Relaxed structures from a DFT study of interstitial He at the coherent twin boundary on (112) in W (Im-3m)

They can include metastable forms and reference structures, such as a clean host or a free molecule. Learned potentials proposed many of the starting structures, and made any amorphous part.

A guest at one site (HeW168), relaxed in r2SCAN with the slip held:
169
Lattice="0 -8.9631 0 8.2331 4.4815 0 0 0 36.4246" pbc="T T T"
W 0.922 -6.72 1.22
W 3.666 -6.72 1.22
W 0.922 -2.239 1.22
W 3.666 -2.239 1.22
W 6.41 -2.239 1.22
W 6.411 2.243 1.22
W 0.01 -4.48 2.514
W 2.754 -4.48 2.514
W 5.499 -4.48 2.514
W 0.01 0.002 2.513
W 2.754 0.002 2.514
W 5.499 0.002 2.514
W 1.843 -6.721 3.808
W 1.843 -2.24 3.809
W 4.587 -2.24 3.809
W 7.331 -2.24 3.808
W 4.587 2.242 3.809
W 7.331 2.242 3.808
W 0.931 -4.481 5.094
W 3.675 -4.481 5.094
W 6.42 -4.481 5.094
W 0.931 0 5.094
W 3.675 0 5.094
W 6.42 0 5.094
W 0.003 -6.723 6.392
W 2.747 -6.723 6.393
W 0.003 -2.241 6.392
W 2.747 -2.241 6.393
W 5.492 -2.241 6.392
W 5.492 2.24 6.392
W 1.838 -4.484 7.655
W 4.582 -4.484 7.654
W 7.326 -4.484 7.654
W 1.838 -0.002 7.655
W 4.582 -0.002 7.655
W 7.326 -0.002 7.654
W 0.896 -6.727 9.023
W 3.64 -6.727 9.023
W 0.895 -2.246 9.023
W 3.64 -2.246 9.023
W 6.384 -2.246 9.023
W 6.384 2.236 9.023
W 1.829 -4.484 10.392
W 4.572 -4.484 10.39
W 7.318 -4.484 10.39
W 1.829 -0.003 10.391
W 4.573 -0.003 10.39
W 7.318 -0.003 10.391
W 2.739 -6.724 11.654
W 2.739 -2.242 11.654
W 5.484 -2.242 11.653
W 8.228 -2.242 11.653
W 5.484 2.24 11.653
W 8.228 2.24 11.653
W 0.922 -4.482 12.952
W 3.667 -4.482 12.952
W 6.411 -4.482 12.951
W 0.922 0 12.952
W 3.666 0 12.952
W 6.411 0 12.952
W 1.834 -6.721 14.237
W 1.834 -2.241 14.237
W 4.579 -2.24 14.238
W 7.323 -2.24 14.237
W 4.579 2.241 14.238
W 7.323 2.241 14.237
W 0.002 -4.481 15.532
W 2.747 -4.48 15.531
W 5.491 -4.48 15.531
W 0.003 0.001 15.532
W 2.747 0.001 15.532
W 5.491 0.001 15.531
W 0.916 -6.721 16.826
W 3.661 -6.721 16.825
W 0.917 -2.239 16.826
W 3.661 -2.239 16.825
W 6.406 -2.239 16.825
W 6.406 2.242 16.825
W 1.829 -4.48 18.118
W 4.576 -4.48 18.116
W 7.319 -4.48 18.118
W 1.83 0.001 18.119
W 4.576 0.001 18.119
W 7.32 0.001 18.118
W 0.001 -6.721 19.413
W 2.745 -6.722 19.413
W 0.001 -2.24 19.413
W 2.745 -2.239 19.412
W 5.491 -2.238 19.412
W 5.491 2.241 19.412
W 0.915 -4.481 20.706
W 3.66 -4.481 20.696
W 6.404 -4.481 20.703
W 0.912 0.001 20.706
W 3.657 0.001 20.706
W 6.405 0.001 20.709
W 1.827 -6.725 22.001
W 1.827 -2.238 22.001
W 4.573 -2.238 21.999
W 7.315 -2.238 22.004
W 4.572 2.238 21.999
W 7.315 2.239 22.004
W 0.002 -4.483 23.299
W 2.762 -4.482 23.255
W 5.487 -4.482 23.277
W 8.223 -4.484 23.288
W 2.727 0 23.291
W 5.471 -0.001 23.279
W 0.916 -6.719 24.594
W 3.665 -6.734 24.585
W 0.913 -2.249 24.594
W 3.667 -2.232 24.583
W 6.399 -2.249 24.592
W 6.396 2.243 24.59
W 1.992 -4.469 25.753
W 7.307 -4.491 25.85
W 7.174 0.007 25.811
W 4.604 -4.485 25.861
W 1.805 -0.005 25.855
W 4.525 -0.002 25.862
He 0.547 -4.623 26.774
W 2.737 -6.739 27.245
W 2.738 -2.237 27.249
W 5.474 -2.245 27.245
W 5.478 2.232 27.249
W 8.198 -2.33 27.262
W 8.211 2.268 27.254
W 4.554 -4.486 28.608
W 7.295 -4.489 28.61
W 1.822 -0.007 28.618
W 4.548 -0.004 28.617
W 1.836 -4.481 28.663
W 7.249 -0.003 28.666
W 0.901 -6.722 29.883
W 3.651 -6.729 29.88
W 0.9 -2.245 29.884
W 3.653 -2.24 29.882
W 6.387 -2.246 29.891
W 6.388 2.239 29.89
W 2.728 -4.482 31.183
W 5.472 -4.484 31.181
W 8.22 -4.483 31.179
W 2.729 -0.001 31.182
W 5.47 -0.001 31.192
W 8.214 -0.001 31.193
W 1.821 -6.723 32.467
W 1.821 -2.24 32.468
W 4.564 -2.243 32.47
W 7.309 -2.242 32.47
W 4.564 2.243 32.47
W 7.309 2.242 32.471
W 0.914 -4.48 33.765
W 3.657 -4.481 33.766
W 6.402 -4.48 33.763
W 0.912 0.001 33.765
W 3.655 0.001 33.765
W 6.399 0.001 33.766
W 0.002 -6.721 35.058
W 2.746 -6.721 35.059
W 0.003 -2.239 35.059
W 2.746 -2.238 35.059
W 5.491 -2.239 35.058
W 5.49 2.243 35.058
W 1.834 -4.48 36.351
W 4.579 -4.479 36.351
W 7.323 -4.479 36.351
W 1.834 0.002 36.351
W 4.579 0.002 36.352
W 7.323 0.002 36.352

A guest at one site (HeW168), relaxed in r2SCAN with the slip held:
169
Lattice="0 -8.9631 0 8.2331 4.4815 0 0 0 36.4246" pbc="T T T"
W 0.905 -6.716 1.219
W 3.649 -6.716 1.219
W 0.905 -2.234 1.219
W 3.649 -2.235 1.219
W 6.394 -2.234 1.219
W 6.394 2.247 1.22
W 2.738 -4.476 2.513
W 5.483 -4.476 2.513
W 8.227 -4.476 2.513
W 2.738 0.006 2.512
W 5.482 0.005 2.513
W 8.227 0.005 2.513
W 1.83 -6.719 3.807
W 1.83 -2.237 3.807
W 4.574 -2.237 3.807
W 7.319 -2.237 3.807
W 4.574 2.244 3.807
W 7.319 2.244 3.807
W 0.924 -4.481 5.092
W 3.668 -4.481 5.092
W 6.412 -4.481 5.092
W 0.924 0 5.092
W 3.668 0.001 5.092
W 6.412 0.001 5.092
W 0.005 -6.725 6.39
W 2.75 -6.726 6.39
W 0.005 -2.244 6.39
W 2.75 -2.244 6.39
W 5.494 -2.244 6.39
W 5.494 2.237 6.39
W 1.849 -4.49 7.654
W 4.593 -4.489 7.654
W 7.337 -4.49 7.655
W 1.849 -0.008 7.655
W 4.593 -0.008 7.655
W 7.337 -0.008 7.655
W 0.939 -6.739 9.022
W 3.683 -6.739 9.022
W 0.939 -2.258 9.022
W 3.684 -2.258 9.022
W 6.428 -2.259 9.022
W 6.428 2.224 9.022
W 1.849 -4.49 10.39
W 4.593 -4.489 10.39
W 7.337 -4.49 10.39
W 1.849 -0.008 10.39
W 4.593 -0.008 10.39
W 7.337 -0.008 10.39
W 0.005 -6.725 11.655
W 2.75 -6.726 11.655
W 0.005 -2.244 11.654
W 2.75 -2.244 11.654
W 5.494 -2.244 11.655
W 5.494 2.237 11.655
W 0.924 -4.481 12.953
W 3.668 -4.481 12.953
W 6.412 -4.481 12.953
W 0.924 0 12.953
W 3.668 0.001 12.953
W 6.412 0.001 12.953
W 1.83 -6.719 14.238
W 1.83 -2.237 14.238
W 4.574 -2.237 14.237
W 7.319 -2.237 14.238
W 4.574 2.244 14.238
W 7.319 2.244 14.238
W 2.738 -4.476 15.532
W 5.483 -4.476 15.532
W 8.227 -4.476 15.532
W 2.738 0.006 15.532
W 5.482 0.005 15.532
W 8.227 0.005 15.532
W 0.905 -6.716 16.826
W 3.649 -6.716 16.826
W 0.905 -2.234 16.826
W 3.649 -2.235 16.826
W 6.394 -2.234 16.826
W 6.394 2.247 16.825
W 1.817 -4.475 18.119
W 4.563 -4.475 18.118
W 7.306 -4.475 18.119
W 1.818 0.006 18.119
W 4.562 0.006 18.119
W 7.306 0.006 18.118
W 2.732 -6.718 19.412
W 2.733 -2.235 19.411
W 5.478 -2.234 19.413
W 8.222 -2.235 19.413
W 5.477 2.246 19.413
W 8.222 2.246 19.412
W 0.904 -4.478 20.703
W 3.651 -4.479 20.699
W 6.394 -4.478 20.705
W 0.903 0.004 20.706
W 3.647 0.003 20.706
W 6.393 0.003 20.705
W 1.822 -6.725 22.001
W 1.822 -2.237 21.997
W 4.567 -2.24 21.999
W 7.311 -2.241 22.004
W 4.566 2.24 21.998
W 7.309 2.241 21.999
W 2.747 -4.486 23.269
W 5.486 -4.486 23.288
W 2.735 -0.001 23.29
W 5.478 -0.004 23.281
W 8.226 -0.004 23.284
W 8.228 4.477 23.289
W 0.927 -6.725 24.595
W 3.675 -6.735 24.596
W 6.414 -2.252 24.586
W 0.923 -2.246 24.581
W 3.68 -2.243 24.586
W 6.413 2.231 24.584
W 1.913 -4.443 25.764
W 7.265 -0.006 25.825
W 4.603 -4.499 25.856
W 7.335 -4.509 25.859
W 1.843 -0.021 25.855
W 4.58 -0.02 25.853
W 0.006 -6.841 27.235
W 2.874 -6.8 27.235
He 0.958 -5.037 27.235
W 0.064 -2.302 27.235
W 2.808 -2.258 27.235
W 5.536 -2.272 27.235
W 5.559 2.214 27.235
W 4.603 -4.499 28.613
W 7.335 -4.509 28.611
W 1.843 -0.021 28.615
W 4.58 -0.02 28.617
W 7.265 -0.006 28.644
W 1.913 -4.443 28.705
W 0.927 -6.725 29.875
W 3.675 -6.735 29.873
W 6.414 -2.252 29.884
W 0.923 -2.246 29.889
W 3.68 -2.243 29.883
W 6.413 2.231 29.885
W 2.747 -4.486 31.2
W 5.486 -4.486 31.181
W 2.735 -0.001 31.179
W 5.478 -0.004 31.188
W 8.226 -0.004 31.186
W 8.228 4.477 31.181
W 1.822 -6.725 32.468
W 1.822 -2.237 32.472
W 4.567 -2.24 32.471
W 7.311 -2.241 32.466
W 4.566 2.24 32.471
W 7.309 2.241 32.471
W 0.904 -4.478 33.766
W 3.651 -4.479 33.77
W 6.394 -4.478 33.764
W 0.903 0.004 33.764
W 3.647 0.003 33.763
W 6.393 0.003 33.764
W 2.732 -6.718 35.057
W 2.733 -2.235 35.058
W 5.478 -2.234 35.056
W 8.222 -2.235 35.057
W 5.477 2.246 35.056
W 8.222 2.246 35.057
W 7.306 -4.475 36.35
W 1.817 -4.475 36.351
W 4.563 -4.475 36.351
W 1.818 0.006 36.35
W 4.562 0.006 36.35
W 7.306 0.006 36.351

A guest at one site (HeW168), relaxed in r2SCAN with the slip held:
169
Lattice="0 -8.9631 0 8.2331 4.4815 0 0 0 36.4246" pbc="T T T"
W 0.911 -6.744 1.213
W 3.656 -6.744 1.213
W 0.911 -2.262 1.213
W 3.656 -2.262 1.213
W 6.4 -2.262 1.213
W 6.4 2.219 1.214
W -0.001 -4.5 2.507
W 2.743 -4.5 2.507
W 5.488 -4.5 2.507
W 2.743 -0.018 2.507
W 5.488 -0.019 2.507
W 8.232 4.463 2.507
W 1.834 -6.735 3.801
W 1.834 -2.253 3.801
W 4.578 -2.253 3.801
W 7.323 -2.253 3.801
W 4.578 2.229 3.801
W 7.322 2.229 3.801
W 0.925 -4.484 5.086
W 3.669 -4.484 5.086
W 6.413 -4.484 5.086
W 0.925 -0.003 5.086
W 3.669 -0.003 5.086
W 6.413 -0.003 5.086
W 0.002 -6.713 6.384
W 2.747 -6.713 6.385
W 0.003 -2.231 6.385
W 2.747 -2.231 6.385
W 5.491 -2.232 6.384
W 5.492 2.25 6.385
W 1.842 -4.456 7.648
W 4.586 -4.456 7.648
W 7.33 -4.456 7.648
W 1.842 0.026 7.648
W 4.586 0.026 7.648
W 7.33 0.026 7.648
W 0.919 -6.667 9.016
W 3.663 -6.668 9.016
W 0.919 -2.185 9.016
W 3.664 -2.185 9.016
W 6.408 -2.185 9.016
W 6.408 2.296 9.016
W 1.842 -4.456 10.384
W 4.586 -4.456 10.384
W 7.33 -4.456 10.384
W 1.842 0.026 10.384
W 4.586 0.026 10.384
W 7.33 0.026 10.384
W 0.002 -6.713 11.648
W 2.747 -6.713 11.648
W 0.003 -2.231 11.647
W 2.747 -2.231 11.647
W 5.491 -2.232 11.648
W 5.492 2.25 11.648
W 0.925 -4.484 12.946
W 3.669 -4.484 12.946
W 6.413 -4.484 12.946
W 0.925 -0.003 12.946
W 3.669 -0.003 12.946
W 6.413 -0.003 12.946
W 1.834 -6.735 14.231
W 1.834 -2.253 14.231
W 4.578 -2.253 14.231
W 7.323 -2.253 14.231
W 4.578 2.229 14.231
W 7.322 2.229 14.231
W -0.001 -4.5 15.526
W 2.743 -4.5 15.525
W 5.488 -4.5 15.525
W 2.743 -0.018 15.525
W 5.488 -0.019 15.525
W 8.232 4.463 15.525
W 0.911 -6.744 16.819
W 3.656 -6.744 16.819
W 0.911 -2.262 16.819
W 3.656 -2.262 16.819
W 6.4 -2.262 16.819
W 6.4 2.219 16.818
W 1.824 -4.503 18.112
W 4.568 -4.503 18.112
W 7.313 -4.503 18.112
W 1.823 -0.021 18.112
W 4.568 -0.021 18.112
W 7.312 -0.021 18.113
W 2.737 -6.74 19.405
W 2.739 -2.259 19.405
W 5.484 -2.26 19.406
W 8.227 -2.259 19.406
W 5.482 2.223 19.406
W 8.227 2.222 19.405
W 0.907 -4.495 20.699
W 3.651 -4.494 20.699
W 6.396 -4.493 20.698
W 0.908 -0.012 20.698
W 3.654 -0.012 20.693
W 6.397 -0.012 20.699
W 1.824 -6.724 21.993
W 1.823 -2.246 21.99
W 4.567 -2.243 21.992
W 7.312 -2.243 21.996
W 4.566 2.238 21.992
W 7.309 2.238 21.991
W 2.733 -4.474 23.284
W 5.476 -4.472 23.274
W 8.222 -4.47 23.275
W 2.742 0.01 23.268
W 5.483 0.011 23.282
W 8.225 0.012 23.28
W 0.92 -6.7 24.585
W 3.667 -6.693 24.591
W 0.916 -2.219 24.574
W 3.673 -2.221 24.58
W 6.407 -2.212 24.578
W 6.406 2.27 24.576
W 1.833 -4.43 25.849
W 4.575 -4.43 25.845
W 7.265 -4.445 25.823
W 1.891 -0.017 25.763
W 4.588 0.047 25.851
W 7.32 0.063 25.851
He 0.984 -8.166 27.228
W 2.879 -6.577 27.228
W 2.788 -2.177 27.228
W 5.512 -2.157 27.228
W 0.048 -2.115 27.228
W 8.197 -2.052 27.228
W 5.544 2.32 27.228
W 1.833 -4.43 28.608
W 4.575 -4.43 28.611
W 7.265 -4.445 28.633
W 4.588 0.047 28.606
W 7.32 0.063 28.606
W 1.891 -0.017 28.693
W 0.92 -6.7 29.872
W 3.667 -6.693 29.866
W 0.916 -2.219 29.883
W 3.673 -2.221 29.877
W 6.407 -2.212 29.879
W 6.406 2.27 29.881
W 2.733 -4.474 31.173
W 5.476 -4.472 31.183
W 8.222 -4.47 31.182
W 2.742 0.01 31.188
W 5.483 0.011 31.175
W 8.225 0.012 31.177
W 1.824 -6.724 32.464
W 1.823 -2.246 32.467
W 4.567 -2.243 32.465
W 7.312 -2.243 32.46
W 4.566 2.238 32.464
W 7.309 2.238 32.466
W 0.907 -4.495 33.758
W 3.651 -4.494 33.757
W 6.396 -4.493 33.759
W 0.908 -0.012 33.759
W 3.654 -0.012 33.763
W 6.397 -0.012 33.758
W 2.737 -6.74 35.051
W 2.739 -2.259 35.052
W 5.484 -2.26 35.05
W 8.227 -2.259 35.051
W 5.482 2.223 35.051
W 8.227 2.222 35.051
W 1.824 -4.503 36.344
W 4.568 -4.503 36.344
W 7.313 -4.503 36.345
W 1.823 -0.021 36.345
W 4.568 -0.021 36.345
W 7.312 -0.021 36.344

A guest at one site (HeW168), relaxed in r2SCAN with the slip held:
169
Lattice="0 -8.9631 0 8.2331 4.4815 0 0 0 36.4246" pbc="T T T"
W 0.917 -6.727 1.216
W 3.662 -6.727 1.215
W 0.917 -2.245 1.216
W 3.662 -2.245 1.215
W 6.406 -2.245 1.215
W 6.406 2.236 1.215
W 0.005 -4.485 2.509
W 2.749 -4.485 2.509
W 5.493 -4.485 2.509
W 0.005 -0.004 2.509
W 2.749 -0.004 2.509
W 5.494 -0.004 2.509
W 1.837 -6.724 3.804
W 1.837 -2.243 3.804
W 4.582 -2.243 3.804
W 7.326 -2.243 3.804
W 4.582 2.239 3.804
W 7.326 2.239 3.804
W 0.926 -4.482 5.089
W 3.67 -4.481 5.089
W 6.415 -4.481 5.089
W 0.926 0 5.089
W 3.67 0 5.089
W 6.415 0 5.089
W 2.743 -6.72 6.388
W 2.743 -2.238 6.388
W 5.488 -2.238 6.388
W 8.232 -2.238 6.387
W 5.488 2.244 6.388
W 8.232 2.244 6.388
W 1.834 -4.475 7.65
W 4.578 -4.475 7.65
W 7.323 -4.475 7.65
W 4.579 0.007 7.65
W 7.323 0.007 7.65
W 1.834 0.007 7.65
W 0.899 -6.709 9.018
W 3.644 -6.709 9.019
W 0.9 -2.228 9.018
W 3.644 -2.228 9.018
W 6.388 -2.228 9.018
W 6.388 2.254 9.018
W 1.835 -4.476 10.387
W 4.58 -4.476 10.387
W 7.324 -4.476 10.387
W 1.836 0.005 10.387
W 4.579 0.005 10.386
W 7.324 0.005 10.387
W -0.001 -6.721 11.649
W 2.744 -6.721 11.648
W -0.001 -2.239 11.649
W 2.744 -2.24 11.649
W 5.488 -2.24 11.649
W 5.488 2.242 11.649
W 0.926 -4.483 12.947
W 3.67 -4.484 12.948
W 6.415 -4.483 12.947
W 0.926 -0.002 12.948
W 3.67 -0.002 12.948
W 6.414 -0.001 12.948
W 1.837 -6.726 14.232
W 1.837 -2.245 14.233
W 4.581 -2.245 14.233
W 7.326 -2.245 14.233
W 4.581 2.237 14.233
W 7.326 2.237 14.233
W 0.004 -4.487 15.529
W 2.749 -4.487 15.527
W 5.493 -4.486 15.528
W 0.004 -0.005 15.528
W 2.749 -0.006 15.527
W 5.494 -0.006 15.529
W 0.917 -6.729 16.82
W 3.663 -6.728 16.818
W 0.917 -2.247 16.821
W 3.661 -2.247 16.823
W 6.404 -2.246 16.82
W 6.405 2.235 16.822
W 1.828 -4.485 18.115
W 4.574 -4.488 18.115
W 7.317 -4.489 18.115
W 1.829 -0.008 18.111
W 4.575 -0.006 18.116
W 7.318 -0.005 18.117
W 2.746 -6.728 19.397
W 2.744 -2.244 19.408
W 5.489 -2.245 19.412
W 8.221 -2.244 19.4
W 5.489 2.235 19.412
W 8.23 2.236 19.412
W 0.908 -4.479 20.705
W 3.658 -4.481 20.702
W 6.396 -4.481 20.707
W 0.904 -0.006 20.695
W 3.662 -0.008 20.704
W 6.4 -0.001 20.708
W 1.792 -6.762 21.889
W 1.82 -2.223 21.998
W 4.576 -2.225 22.002
W 7.304 -2.243 22.011
W 4.572 2.24 22.006
W 7.313 2.242 22.007
W 5.482 -4.482 23.302
W 8.219 -4.484 23.294
W 2.765 -4.338 23.269
W 2.732 0.005 23.299
W 5.484 -0.003 23.298
W 8.218 0.006 23.299
He 2.289 -6.143 23.693
W 0.911 -2.226 24.611
W 3.657 -2.219 24.606
W 6.385 -2.238 24.608
W 6.423 2.241 24.605
W 0.794 -6.765 24.694
W 3.775 -6.766 24.695
W 1.826 -4.46 25.881
W 4.565 -4.464 25.869
W 7.296 -4.483 25.885
W 1.828 0.002 25.878
W 4.584 -0.008 25.885
W 7.314 0.015 25.883
W 0.013 -2.225 27.242
W 2.754 -2.22 27.248
W 0.006 -6.705 27.265
W 2.752 -6.705 27.255
W 5.495 -2.228 27.251
W 5.504 2.259 27.261
W 1.819 -4.473 28.615
W 4.569 -4.477 28.61
W 7.314 -4.474 28.619
W 1.821 0.009 28.619
W 4.568 0.012 28.619
W 7.309 0.006 28.619
W 0.914 -6.717 29.886
W 3.656 -6.716 29.883
W 0.914 -2.237 29.881
W 3.659 -2.238 29.879
W 6.4 -2.237 29.883
W 6.403 2.245 29.879
W 2.734 -4.48 31.179
W 5.477 -4.481 31.178
W 8.222 -4.481 31.181
W 2.734 0.001 31.18
W 5.477 0.002 31.18
W 8.222 0.002 31.18
W 1.823 -6.723 32.467
W 1.823 -2.242 32.465
W 4.566 -2.242 32.466
W 7.311 -2.242 32.467
W 4.568 2.239 32.465
W 7.311 2.239 32.466
W 0.912 -4.485 33.76
W 3.656 -4.484 33.76
W 6.4 -4.484 33.76
W 0.911 -0.003 33.76
W 3.656 -0.003 33.76
W 6.401 -0.003 33.76
W -0.001 -6.727 35.054
W 2.744 -6.726 35.054
W -0.001 -2.245 35.053
W 2.744 -2.245 35.054
W 5.488 -2.245 35.054
W 5.488 2.237 35.054
W 1.83 -4.486 36.347
W 4.575 -4.486 36.346
W 7.319 -4.486 36.347
W 1.831 -0.005 36.347
W 4.575 -0.004 36.346
W 7.319 -0.004 36.347

A guest at one site (HeW168), relaxed in r2SCAN with the slip held:
169
Lattice="0 -8.9631 0 8.2331 4.4815 0 0 0 36.4246" pbc="T T T"
W 0.917 -6.722 1.212
W 3.661 -6.722 1.212
W 0.916 -2.241 1.212
W 3.661 -2.241 1.212
W 6.405 -2.241 1.212
W 6.405 2.241 1.212
W 0.004 -4.482 2.505
W 2.748 -4.482 2.505
W 5.493 -4.482 2.505
W 0.004 0 2.505
W 2.748 0 2.505
W 5.493 0 2.505
W 1.836 -6.722 3.8
W 1.836 -2.241 3.8
W 4.581 -2.241 3.8
W 7.325 -2.241 3.8
W 4.581 2.241 3.8
W 7.325 2.241 3.8
W 0.925 -4.482 5.085
W 3.67 -4.482 5.085
W 6.414 -4.482 5.085
W 0.925 0 5.085
W 3.669 0 5.085
W 6.414 0 5.085
W 2.743 -6.722 6.384
W 2.743 -2.241 6.384
W 5.487 -2.241 6.384
W 8.232 -2.241 6.384
W 5.487 2.241 6.384
W 8.232 2.241 6.384
W 1.834 -4.482 7.646
W 4.578 -4.482 7.646
W 7.323 -4.482 7.647
W 1.834 0 7.647
W 4.578 0 7.646
W 7.323 0 7.647
W 0.9 -6.722 9.014
W 3.645 -6.722 9.014
W 0.9 -2.241 9.015
W 3.645 -2.241 9.015
W 6.389 -2.241 9.014
W 6.389 2.241 9.015
W 1.836 -4.482 10.383
W 4.58 -4.482 10.382
W 7.325 -4.482 10.383
W 1.837 -0.001 10.383
W 4.581 -0.001 10.383
W 7.325 -0.001 10.383
W 0.001 -6.724 11.645
W 2.745 -6.723 11.644
W 0.001 -2.242 11.646
W 2.745 -2.242 11.646
W 5.49 -2.242 11.646
W 5.489 2.239 11.644
W 0.927 -4.483 12.944
W 3.67 -4.483 12.943
W 6.416 -4.482 12.943
W 0.928 -0.001 12.944
W 3.671 -0.002 12.944
W 6.416 -0.003 12.944
W 1.84 -6.723 14.23
W 1.837 -2.243 14.231
W 4.581 -2.242 14.229
W 7.326 -2.242 14.23
W 4.584 2.24 14.225
W 7.328 2.239 14.228
W 0.003 -4.484 15.525
W 2.75 -4.482 15.524
W 5.492 -4.484 15.523
W 0.003 -0.002 15.523
W 2.75 -0.005 15.525
W 5.495 -0.003 15.525
W 0.921 -6.724 16.815
W 3.671 -6.725 16.808
W 0.918 -2.239 16.822
W 3.658 -2.243 16.824
W 6.397 -2.242 16.808
W 6.41 2.237 16.817
W 1.829 -4.478 18.114
W 4.575 -4.476 18.112
W 7.308 -4.488 18.108
W 1.826 -0.003 18.115
W 4.582 -0.011 18.11
W 7.318 0.006 18.119
W 2.854 -6.765 19.337
W 8.119 -2.286 19.341
W 2.746 -2.231 19.413
W 5.466 -2.243 19.416
W 5.502 2.241 19.413
W 8.229 2.258 19.415
He 1.365 -6.162 20.41
W 3.66 -4.475 20.722
W 6.393 -4.485 20.722
W 0.877 -4.34 20.746
W 0.91 0.001 20.722
W 3.657 -0.003 20.725
W 6.393 -0.002 20.718
W 1.822 -2.223 22.029
W 4.564 -2.239 22.021
W 7.301 -2.241 22.027
W 4.573 2.24 22.019
W 7.302 2.257 22.025
W 1.855 -6.765 22.159
W 2.734 -4.474 23.314
W 5.477 -4.48 23.312
W 8.214 -4.487 23.317
W 2.741 -0.008 23.328
W 5.48 0.004 23.313
W 8.22 0.003 23.318
W 0.911 -6.725 24.635
W 3.669 -6.721 24.629
W 0.912 -2.239 24.616
W 3.66 -2.242 24.612
W 6.402 -2.242 24.614
W 6.4 2.241 24.611
W 1.825 -4.479 25.881
W 4.567 -4.48 25.876
W 7.309 -4.482 25.878
W 1.823 -0.004 25.886
W 4.569 -0.004 25.879
W 7.311 -0.001 25.877
W 0.01 -6.722 27.25
W 0.012 -2.241 27.247
W 2.757 -2.242 27.249
W 5.499 -2.24 27.245
W 5.501 2.241 27.248
W 2.757 -6.723 27.251
W 1.825 -4.482 28.616
W 4.57 -4.482 28.613
W 7.313 -4.482 28.614
W 1.824 0 28.618
W 4.569 0.001 28.614
W 7.313 0.001 28.614
W 0.915 -6.722 29.88
W 3.66 -6.722 29.88
W 0.915 -2.241 29.879
W 3.66 -2.241 29.878
W 6.404 -2.241 29.878
W 6.404 2.241 29.878
W 2.735 -4.481 31.176
W 5.479 -4.481 31.176
W 8.223 -4.481 31.177
W 2.734 0 31.177
W 5.479 0 31.176
W 8.223 0 31.177
W 1.823 -6.722 32.462
W 1.823 -2.241 32.462
W 4.567 -2.241 32.462
W 7.312 -2.241 32.462
W 4.567 2.241 32.462
W 7.312 2.241 32.462
W 0.911 -4.482 33.756
W 3.656 -4.482 33.757
W 6.4 -4.482 33.756
W 0.911 0 33.756
W 3.656 0 33.757
W 6.4 0 33.757
W 2.743 -6.722 35.05
W 2.743 -2.241 35.05
W 5.488 -2.241 35.05
W 8.232 -2.241 35.05
W 5.488 2.241 35.05
W 8.232 2.241 35.05
W 1.83 -4.482 36.343
W 4.574 -4.482 36.343
W 7.319 -4.482 36.343
W 1.83 0 36.343
W 4.574 0 36.343
W 7.319 0 36.343
